Relaxed surfaces of MgAl2C2 (P-3m1)

Miller indices refer to the conventional cell with roughly a = 3.3 Å, c = 5.8 Å. A slab's termination, or an adsorbate's site, needn't be the most stable one. Unless it was free, the lattice is the bulk crystal's, which may come from another functional.

A (11-20) slab (14 Al, 14 C and 7 Mg atoms), relaxed in r2SCAN+rVV10:
35
Lattice="5.6666 0 0 0 5.7792 0 0 0 24.3299" pbc="T T F"
C 4.09 1.902 7.115
Al 2.081 1.975 7.106
Al 3.586 3.804 7.106
C 1.576 3.877 7.115
Mg 0 0 7.233
Mg 0 2.89 8.631
C 1.498 0.957 8.753
Al 3.673 0.974 8.789
Al 1.994 4.806 8.789
C 4.169 4.823 8.753
Mg 0 0 10.491
Al 1.964 1.943 10.464
C 4.129 1.907 10.485
Al 3.703 3.836 10.464
C 1.537 3.873 10.485
C 1.509 0.971 12.165
Al 3.668 0.968 12.165
Mg 0 2.89 12.165
Al 1.999 4.811 12.165
C 4.157 4.809 12.165
Mg 0 0 13.839
C 4.129 1.907 13.845
C 1.537 3.873 13.845
Al 1.964 1.943 13.866
Al 3.703 3.836 13.866
Al 3.673 0.974 15.541
Al 1.994 4.806 15.541
C 1.498 0.957 15.576
C 4.169 4.823 15.576
Mg 0 2.89 15.699
Mg 0 0 17.097
C 4.09 1.902 17.215
Al 2.081 1.975 17.224
Al 3.586 3.804 17.224
C 1.576 3.877 17.215

A (11-20) slab (20 Al, 20 C and 10 Mg atoms), relaxed in r2SCAN+rVV10 with the first 20 atoms held:
50
Lattice="5.6666 0 0 0 5.7792 0 0 0 29.3349" pbc="T T F"
C 1.517 0.963 12.165
Al 3.686 0.963 12.165
Mg 0 2.89 12.165
Al 1.98 4.816 12.165
C 4.15 4.816 12.165
Mg 0 0 13.833
Al 1.98 1.926 13.833
C 4.15 1.926 13.833
C 1.517 3.853 13.833
Al 3.686 3.853 13.833
C 1.517 0.963 15.502
Al 3.686 0.963 15.502
Mg 0 2.89 15.502
Al 1.98 4.816 15.502
C 4.15 4.816 15.502
Mg 0 0 17.17
Al 1.98 1.926 17.17
C 4.15 1.926 17.17
C 1.517 3.853 17.17
Al 3.686 3.853 17.17
C 4.091 1.904 7.115
Al 2.081 1.973 7.104
Al 3.586 3.806 7.104
C 1.576 3.875 7.115
Mg 0 0 7.23
Mg 0 2.89 8.631
C 1.498 0.956 8.752
Al 3.674 0.975 8.789
Al 1.993 4.804 8.789
C 4.169 4.823 8.752
Mg 0 0 10.479
Al 1.966 1.938 10.465
C 4.133 1.911 10.485
Al 3.7 3.841 10.465
C 1.534 3.868 10.485
C 1.534 0.979 18.85
C 4.133 4.8 18.85
Al 3.7 0.952 18.87
Mg 0 2.89 18.856
Al 1.966 4.827 18.87
Al 1.993 1.915 20.545
Al 3.674 3.865 20.545
C 4.169 1.934 20.583
C 1.498 3.845 20.583
Mg 0 0 20.704
Mg 0 2.89 22.105
Al 3.586 0.916 22.231
C 1.576 0.986 22.22
C 4.091 4.793 22.22
Al 2.081 4.863 22.231
